Relaxed structures: F-43m TiCoSb(100) on R-3 Ba2BiSbO6(01-12)

2 cells of TiCoSb(100) on 1 of Ba2BiSbO6(01-12), with [001] along [01-1-1]; the film is strained by +3.9% and +3.0% in the plane and −1.5% along its normal. The learned potential PET-MAD placed the film on the substrate, for up to three pairs of terminations. DFT then relaxed up to 6 Å on each side of the interface, with the rest of the substrate held and the rest of the film rigid, and the same atoms of each slab alone.

The interface (10 Ba, 5 Bi, 16 Co, 30 O, 21 Sb and 16 Ti atoms), relaxed in r2SCAN+rVV10:
98
Lattice="6.0145 0 0 0 6.0659 0 0 0 60.48" pbc="T T F"
O 3.022 2.835 7.742
Ba 5.654 2.922 7.922
Sb 2.796 3.008 9.634
O 1.27 4.339 9.555
Bi 5.813 6.025 9.649
O 4.297 4.401 9.696
O 1.352 1.627 9.892
O 4.296 1.657 9.999
O 2.744 3.295 11.622
Ba 2.797 6.058 11.661
Ba 5.823 3.034 11.761
O 5.887 5.795 11.79
O 1.102 1.538 13.626
O 4.312 1.25 13.655
Sb 5.859 0 13.843
Bi 2.852 3.033 13.843
O 1.392 4.816 14.031
O 4.602 4.528 14.06
O 5.863 0.288 15.82
Ba 2.887 0 15.972
Ba 5.876 3.033 15.985
O 2.9 2.745 16.137
O 1.357 4.283 17.926
O 4.161 4.571 17.897
Bi 5.911 0 18.114
Sb 2.904 3.033 18.114
O 1.647 1.495 18.331
O 4.451 1.783 18.302
O 2.907 3.321 20.091
Ba 5.946 3.033 20.243
Ba 2.92 0 20.256
O 5.959 5.778 20.408
O 4.415 1.25 22.197
O 1.205 1.538 22.168
Sb 5.963 0 22.385
Bi 2.955 3.033 22.385
O 4.706 4.528 22.602
O 1.496 4.816 22.573
O 5.947 0.251 24.465
Ba 5.995 3.043 24.477
Ba 3.005 0.007 24.569
O 3.036 2.773 24.582
O 1.53 4.423 26.236
O 4.433 4.436 26.355
Sb 2.989 3.059 26.548
Bi 6.004 0.058 26.611
O 1.507 1.694 26.574
O 4.487 1.723 26.67
Ba 0.045 3.163 28.379
O 2.763 3.308 28.481
Co 3.03 3.199 30.284
Sb 4.683 1.605 31.389
Sb 1.404 4.849 31.394
Ti 1.718 1.854 31.602
Ti 4.378 4.588 31.608
Co 3.043 0.197 32.937
Co 0.028 3.236 32.956
Ti 4.536 1.732 34.322
Ti 1.547 4.739 34.323
Sb 1.531 1.71 34.393
Sb 4.553 4.761 34.396
Co 0.034 0.203 35.792
Co 3.042 3.236 35.792
Ti 1.538 1.719 37.231
Sb 4.545 1.719 37.231
Sb 1.538 4.752 37.231
Ti 4.545 4.752 37.231
Co 3.042 0.203 38.669
Co 0.034 3.236 38.669
Sb 1.538 1.719 40.108
Ti 4.545 1.719 40.108
Ti 1.538 4.752 40.108
Sb 4.545 4.752 40.108
Co 0.034 0.203 41.546
Co 3.042 3.236 41.546
Ti 1.538 1.719 42.984
Sb 4.545 1.719 42.984
Sb 1.538 4.752 42.984
Ti 4.545 4.752 42.984
Co 3.042 0.203 44.423
Co 0.034 3.236 44.423
Sb 1.538 1.719 45.861
Ti 4.545 1.719 45.861
Ti 1.538 4.752 45.861
Sb 4.545 4.752 45.861
Co 0.034 0.203 47.3
Co 3.042 3.236 47.3
Sb 4.55 1.72 48.698
Sb 1.535 4.754 48.696
Ti 1.54 1.72 48.77
Ti 4.545 4.753 48.769
Co 3.043 0.2 50.146
Co 0.038 3.234 50.156
Ti 4.691 1.566 51.478
Ti 1.395 4.903 51.473
Sb 1.675 1.849 51.712
Sb 4.409 4.616 51.713
Co 0.026 0.208 52.672

The strained slab of F-43m TiCoSb(100) alone (16 Co, 16 Sb and 16 Ti atoms), relaxed in r2SCAN+rVV10:
48
Lattice="6.0145 0 0 0 6.0659 0 0 0 35.84" pbc="T T F"
Co 3.015 3.251 6.844
Sb 4.679 1.628 7.752
Sb 1.399 4.921 7.754
Ti 1.671 1.905 7.97
Ti 4.41 4.647 7.981
Co 3.044 0.235 9.326
Co 0.027 3.278 9.336
Ti 4.533 1.767 10.693
Ti 1.546 4.778 10.694
Sb 1.531 1.748 10.765
Sb 4.548 4.797 10.771
Co 0.033 0.239 12.166
Co 3.041 3.272 12.166
Ti 1.537 1.755 13.605
Sb 4.544 1.755 13.605
Sb 1.537 4.788 13.605
Ti 4.544 4.788 13.605
Co 3.041 0.239 15.043
Co 0.033 3.272 15.043
Sb 1.537 1.755 16.482
Ti 4.544 1.755 16.482
Ti 1.537 4.788 16.482
Sb 4.544 4.788 16.482
Co 0.033 0.239 17.92
Co 3.041 3.272 17.92
Ti 1.537 1.755 19.358
Sb 4.544 1.755 19.358
Sb 1.537 4.788 19.358
Ti 4.544 4.788 19.358
Co 3.041 0.239 20.797
Co 0.033 3.272 20.797
Sb 1.537 1.755 22.235
Ti 4.544 1.755 22.235
Ti 1.537 4.788 22.235
Sb 4.544 4.788 22.235
Co 0.033 0.239 23.674
Co 3.041 3.272 23.674
Ti 1.539 1.756 25.144
Sb 4.549 1.756 25.072
Sb 1.534 4.79 25.07
Ti 4.544 4.789 25.143
Co 3.042 0.236 26.52
Co 0.037 3.27 26.53
Ti 1.394 4.939 27.847
Ti 4.69 1.602 27.852
Sb 1.674 1.885 28.085
Sb 4.408 4.651 28.087
Co 0.026 0.244 29.046

The interface (10 Ba, 5 Bi, 16 Co, 30 O, 21 Sb and 16 Ti atoms), relaxed in r2SCAN+rVV10:
98
Lattice="6.0145 0 0 0 6.0659 0 0 0 60.48" pbc="T T F"
O 2.839 2.668 7.752
Ba 2.831 0.134 7.927
Sb 2.83 3.022 9.633
O 1.449 4.496 9.608
O 4.176 4.534 9.612
Bi 5.836 6.042 9.653
O 1.477 1.519 9.96
O 4.206 1.537 9.959
Ba 5.83 3.008 11.643
O 2.843 3.269 11.628
O 5.852 5.77 11.793
Ba 2.814 6.026 11.774
O 1.102 1.538 13.629
O 4.312 1.25 13.659
Sb 5.859 0 13.847
Bi 2.852 3.033 13.847
O 1.392 4.816 14.035
O 4.602 4.528 14.064
O 5.863 0.288 15.824
Ba 2.887 0 15.975
Ba 5.876 3.033 15.989
O 2.9 2.745 16.14
O 1.357 4.283 17.929
O 4.161 4.571 17.9
Bi 5.911 0 18.117
Sb 2.904 3.033 18.117
O 1.647 1.495 18.334
O 4.451 1.783 18.305
O 2.907 3.321 20.095
Ba 5.946 3.033 20.246
Ba 2.92 0 20.259
O 5.959 5.778 20.411
O 4.415 1.25 22.2
O 1.205 1.538 22.171
Sb 5.963 0 22.388
Bi 2.955 3.033 22.388
O 4.706 4.528 22.605
O 1.496 4.816 22.576
Ba 2.993 0.03 24.47
O 5.967 0.259 24.47
O 2.974 2.812 24.585
Ba 5.991 3.063 24.594
O 1.601 4.509 26.29
O 4.326 4.538 26.321
Bi 5.987 0.034 26.612
O 1.634 1.562 26.621
O 4.361 1.601 26.623
Sb 2.978 3.054 26.556
Ba 2.974 6.037 28.385
O 2.929 3.399 28.487
Co 3.015 3.065 30.28
Sb 4.615 1.414 31.376
Sb 1.382 4.694 31.402
Ti 1.635 1.719 31.598
Ti 4.377 4.381 31.599
Co 2.998 0.028 32.939
Co 6.004 3.055 32.944
Ti 4.489 1.55 34.316
Ti 1.507 4.563 34.323
Sb 1.489 1.529 34.389
Sb 4.506 4.584 34.389
Co 6.005 0.023 35.788
Co 2.998 3.056 35.788
Ti 1.494 1.54 37.226
Sb 4.502 1.54 37.226
Sb 1.494 4.572 37.226
Ti 4.502 4.572 37.226
Co 2.998 0.023 38.665
Co 6.005 3.056 38.665
Sb 1.494 1.54 40.103
Ti 4.502 1.54 40.103
Ti 1.494 4.572 40.103
Sb 4.502 4.572 40.103
Co 6.005 0.023 41.542
Co 2.998 3.056 41.542
Ti 1.494 1.54 42.98
Sb 4.502 1.54 42.98
Sb 1.494 4.572 42.98
Ti 4.502 4.572 42.98
Co 2.998 0.023 44.419
Co 6.005 3.056 44.419
Sb 1.494 1.54 45.857
Ti 4.502 1.54 45.857
Ti 1.494 4.572 45.857
Sb 4.502 4.572 45.857
Co 6.005 0.023 47.296
Co 2.998 3.056 47.296
Sb 4.506 1.54 48.693
Sb 1.491 4.574 48.692
Ti 1.496 1.54 48.765
Ti 4.502 4.573 48.765
Co 3 0.02 50.141
Co 6.009 3.054 50.152
Ti 4.648 1.386 51.473
Ti 1.352 4.723 51.469
Sb 1.632 1.669 51.707
Sb 4.366 4.436 51.708
Co 5.997 0.029 52.667
